Relaxed structures: Fm-3m PbF2(111) on P4/nmm ThOTe(001)

6 cells of PbF2(111) on 5 of ThOTe(001), with [10-1] along [100]; the film is strained by −0.9% and −4.6% in the plane and +3.3% along its normal. The learned potential PET-MAD placed the film on the substrate, for up to three pairs of terminations. DFT then relaxed up to 6 Å on each side of the interface, with the rest of the substrate held and the rest of the film rigid, and the same atoms of each slab alone.

The strained slab of Fm-3m PbF2(111) alone (72 F and 36 Pb atoms), relaxed in r2SCAN+rVV10:
108
Lattice="4.1307 0 0 0 20.6536 0 0 0 33.6" pbc="T T F"
F 2.04 2.167 7.24
F 4.106 5.608 7.248
F 2.041 9.042 7.232
F 4.102 12.484 7.246
F 2.039 15.921 7.247
F 4.103 19.371 7.237
Pb 4.106 3.293 8.044
Pb 2.04 6.735 8.048
Pb 4.106 10.172 8.034
Pb 2.037 13.611 8.041
Pb 4.105 17.056 8.033
Pb 2.038 20.501 8.032
F 4.105 0.968 9.005
F 2.043 4.414 9.01
F 4.107 7.852 9.012
F 2.042 11.289 9.007
F 4.104 14.737 9.005
F 2.043 18.177 9.006
F 4.109 3.325 10.542
F 2.044 6.761 10.548
F 4.109 10.206 10.538
F 2.045 13.648 10.541
F 4.109 17.087 10.534
F 2.045 20.532 10.538
Pb 4.109 1.003 11.515
Pb 2.043 4.436 11.518
Pb 4.109 7.883 11.52
Pb 2.043 11.327 11.517
Pb 4.109 14.764 11.514
Pb 2.043 18.204 11.514
F 2.045 2.118 12.442
F 4.11 5.56 12.442
F 2.045 9.002 12.442
F 4.11 12.445 12.442
F 2.045 15.887 12.442
F 4.11 19.329 12.442
F 4.11 1.014 14.119
F 2.045 4.456 14.119
F 4.11 7.898 14.119
F 2.045 11.341 14.119
F 4.11 14.783 14.119
F 2.045 18.225 14.119
Pb 2.045 2.137 15.042
Pb 4.11 5.58 15.042
Pb 2.045 9.022 15.042
Pb 4.11 12.464 15.042
Pb 2.045 15.906 15.042
Pb 4.11 19.349 15.042
F 4.11 3.265 15.957
F 2.045 6.708 15.957
F 4.11 10.15 15.957
F 2.045 13.592 15.957
F 4.11 17.034 15.957
F 2.045 20.477 15.957
F 2.045 2.161 17.634
F 4.11 5.604 17.634
F 2.045 9.046 17.634
F 4.11 12.488 17.634
F 2.045 15.93 17.634
F 4.11 19.372 17.634
Pb 4.11 3.285 18.557
Pb 2.045 6.727 18.557
Pb 4.11 10.169 18.557
Pb 2.045 13.611 18.557
Pb 4.11 17.054 18.557
Pb 2.045 20.496 18.557
F 4.11 0.97 19.473
F 2.045 4.413 19.473
F 4.11 7.855 19.473
F 2.045 11.297 19.473
F 4.11 14.739 19.473
F 2.045 18.182 19.473
F 4.11 3.309 21.149
F 2.045 6.751 21.149
F 4.11 10.193 21.149
F 2.045 13.635 21.149
F 4.11 17.078 21.149
F 2.045 20.52 21.149
Pb 4.108 0.987 22.089
Pb 2.043 4.429 22.089
Pb 4.108 7.872 22.089
Pb 2.043 11.314 22.089
Pb 4.108 14.756 22.089
Pb 2.043 18.198 22.089
F 2.047 2.109 23.054
F 4.113 5.552 23.054
F 2.047 8.994 23.054
F 4.113 12.436 23.054
F 2.047 15.879 23.054
F 4.113 19.321 23.054
F 4.114 1.018 24.606
F 2.049 4.46 24.606
F 4.114 7.902 24.606
F 2.049 11.345 24.606
F 4.114 14.787 24.606
F 2.049 18.229 24.606
Pb 2.047 2.134 25.593
Pb 4.112 5.577 25.593
Pb 2.047 9.019 25.593
Pb 4.112 12.461 25.593
Pb 2.047 15.903 25.593
Pb 4.112 19.346 25.593
F 4.117 3.27 26.397
F 2.051 6.712 26.397
F 4.117 10.155 26.397
F 2.051 13.597 26.397
F 4.117 17.039 26.397
F 2.051 20.481 26.397
